Relaxed surfaces of UReB4 (P-6)

Miller indices refer to the conventional cell with roughly a = 8.8 Å, c = 3.6 Å. A slab's termination, or an adsorbate's site, needn't be the most stable one. Unless it was free, the lattice is the bulk crystal's, which may come from another functional.

A (11-21) slab (64 B, 16 Re and 16 U atoms, net moment 0.7 μB), relaxed in r2SCAN with the first 34 atoms held:
96
Lattice="9.6045 0 0 2.7315 9.2018 0 0 0 26.6735" pbc="T T F"
B 3.887 7.616 11.433
B 8.951 4.086 11.527
B 5.889 1.764 11.552
B 4.684 0.465 11.815
B 10.573 4.936 11.764
Re 9.357 0.294 11.864
Re 3.9 2.709 12.31
Re 8.64 6.266 12.296
B 7.338 1.523 12.42
B 8.716 2.555 12.418
U 6.473 4.201 12.59
B 4.775 6.471 12.621
B 2.269 4.307 12.814
B 7.602 8.296 12.807
B 3.926 4.91 13.229
B 6.521 6.885 13.204
U 2.075 6.954 13.333
U 5.1 9.199 13.34
B 7.718 0.154 13.505
B 9.991 1.814 13.529
B 9.184 8.221 13.631
B 1.925 2.721 13.686
Re 5.462 1.25 14.033
U 9.583 4.323 14.033
B 9.381 0.263 14.248
B 7.572 5.934 14.342
B 4.51 3.613 14.367
B 3.306 2.314 14.63
B 9.194 6.785 14.579
Re 7.978 2.143 14.679
Re 2.521 4.557 15.125
Re 7.261 8.115 15.111
B 5.959 3.372 15.235
B 7.337 4.403 15.233
U 7.791 5.604 7.802
U 2.707 0.768 8.106
B 3.322 5.937 8.117
B 5.836 7.342 8.092
B 2.179 4.778 8.244
B 7.265 8.185 8.172
B 5.206 5.891 8.708
B 0.749 2.323 8.804
Re 10.958 6.795 8.764
B 8.76 7.781 8.832
B 2.268 3.192 8.907
B 9.93 9.013 8.995
Re 3.879 7.699 9.089
Re 5.223 0.612 9.522
B 0.507 0.725 9.525
Re 10.01 4.39 9.478
B 11.477 8.895 9.585
U 7.865 2.258 9.793
B 6.127 4.643 9.828
B 3.656 2.445 9.924
B 8.943 6.428 9.986
B 5.311 2.998 10.343
B 7.873 5.004 10.354
U 3.532 5.059 10.558
U 6.49 7.363 10.595
B 1.777 0.01 10.666
B 3.294 0.887 10.793
B 11.806 7.54 10.771
B 10.522 6.409 10.891
U 1.372 2.484 11.212
Re 9.556 8.677 11.353
U 5.085 6.098 15.318
B 3.412 8.321 15.423
B 3.515 0.926 15.601
B 10.485 6.138 15.647
B 2.564 6.734 16
B 5.162 8.689 16.034
U 0.934 1.844 16.102
U 10.271 8.794 16.068
B 6.337 1.978 16.31
B 8.578 3.674 16.331
B 5.077 0.812 16.466
B 10.159 4.556 16.496
Re 3.922 3.166 16.955
B 7.987 2.184 17.097
U 8.265 6.163 17.078
B 3.09 5.442 17.225
B 6.23 7.744 17.233
Re 6.376 4.063 17.309
B 1.886 4.209 17.492
B 7.762 8.629 17.563
Re 3.127 0.853 17.813
B 5.91 6.155 17.846
B 4.619 5.131 17.851
Re 10.815 6.654 17.877
B 8.967 0.966 18.107
U 3.689 7.972 18.18
B 2.205 2.693 18.261
B 9.252 8.157 18.392
B 1.145 1.335 18.543
B 10.811 8.73 18.603
U 6.167 1.457 18.879
